Relaxed crystal structures

SrAu2S2 (I41/amd), relaxed in r2SCAN:
{"group": "I4_1/amd", "origin": 2, "cell": {"a": 6.227, "c": 12.6}, "sites": [["Sr", "4a", 0, 0.75, 0.125], ["Au", "8d", 0, 0, 0.5], ["S", "8e", 0, 0.25, 0.114]]}

SrAg2S2 (I41/amd), relaxed in r2SCAN:
{"group": "I4_1/amd", "origin": 2, "cell": {"a": 6.1, "c": 12.836}, "sites": [["Sr", "4a", 0, 0.75, 0.125], ["Ag", "8d", 0, 0, 0.5], ["S", "8e", 0, 0.25, 0.1068]]}

CaAg2S2 (I41/amd), relaxed in r2SCAN:
{"group": "I4_1/amd", "origin": 2, "cell": {"a": 5.847, "c": 12.629}, "sites": [["Ca", "4a", 0, 0.75, 0.125], ["Ag", "8d", 0, 0, 0.5], ["S", "8e", 0, 0.25, 0.0991]]}

BaAg2Se2 (I41/amd), relaxed in r2SCAN:
{"group": "I4_1/amd", "origin": 2, "cell": {"a": 6.591, "c": 13.665}, "sites": [["Ba", "4a", 0, 0.75, 0.125], ["Ag", "8d", 0, 0, 0.5], ["Se", "8e", 0, 0.25, 0.1131]]}

RaAu2S2 (I41/amd), relaxed in r2SCAN:
{"group": "I4_1/amd", "origin": 2, "cell": {"a": 6.651, "c": 12.967}, "sites": [["Ra", "4a", 0, 0.75, 0.125], ["Au", "8d", 0, 0, 0.5], ["S", "8e", 0, 0.25, 0.1264]]}

SrAg2O2 (I41/amd), relaxed in r2SCANh:
{"group": "I4_1/amd", "origin": 2, "cell": {"a": 5.608, "c": 10.571}, "sites": [["Sr", "4a", 0, 0.75, 0.125], ["Ag", "8d", 0, 0, 0.5], ["O", "8e", 0, 0.25, 0.1037]]}

SrAg2Se2 (I41/amd), relaxed in r2SCAN:
{"group": "I4_1/amd", "origin": 2, "cell": {"a": 6.27, "c": 13.484}, "sites": [["Sr", "4a", 0, 0.75, 0.125], ["Ag", "8d", 0, 0, 0.5], ["Se", "8e", 0, 0.25, 0.1051]]}

CaCu2O2 (I41/amd), relaxed in r2SCANh:
{"group": "I4_1/amd", "origin": 2, "cell": {"a": 5.241, "c": 9.485}, "sites": [["Ca", "4a", 0, 0.75, 0.125], ["Cu", "8d", 0, 0, 0.5], ["O", "8e", 0, 0.25, 0.1142]]}

BaCu2O2 (I41/amd), relaxed in r2SCANh:
{"group": "I4_1/amd", "origin": 2, "cell": {"a": 5.72, "c": 10.04}, "sites": [["Ba", "4a", 0, 0.75, 0.125], ["Cu", "8d", 0, 0, 0.5], ["O", "8e", 0, 0.25, 0.1372]]}

BaCu2S2 (I41/amd), relaxed in r2SCANh:
{"group": "I4_1/amd", "origin": 2, "cell": {"a": 6.401, "c": 12.224}, "sites": [["Ba", "4a", 0, 0.75, 0.125], ["Cu", "8d", 0, 0, 0.5], ["S", "8e", 0, 0.25, 0.1334]]}

BaCu2S2 (P21/c), relaxed in r2SCAN:
{"group": "P2_1/c", "cell": {"a": 7.322, "b": 8.116, "c": 7.174, "beta": 92.8}, "sites": [["Ba", "4e", 0.1906, 0.0574, 0.2725], ["Cu", "4e", 0.2655, 0.6174, 0.2432], ["Cu", "4e", 0.4584, 0.7377, 0.5099], ["S", "4e", 0.1275, 0.7345, 0.4959], ["S", "4e", 0.4155, 0.1199, 0.727]]}
